Relaxed surfaces of Bi3Po2Te2 (R-3m)

Miller indices refer to the conventional cell with roughly a = 4.6 Å, c = 40.0 Å. A slab's termination, or an adsorbate's site, needn't be the most stable one. Unless it was free, the lattice is the bulk crystal's, which may come from another functional.

A (0001) slab (Bi3Po2Te2), relaxed in r2SCAN+D4:
7
Lattice="4.642 0 0 -2.321 4.0201 0 0 0 25.1509" pbc="T T F"
Po 0 0 7.209
Bi 0 2.68 8.828
Te 2.321 1.34 10.853
Bi 0 0 12.575
Te 0 2.68 14.298
Bi 2.321 1.34 16.322
Po 0 0 17.942
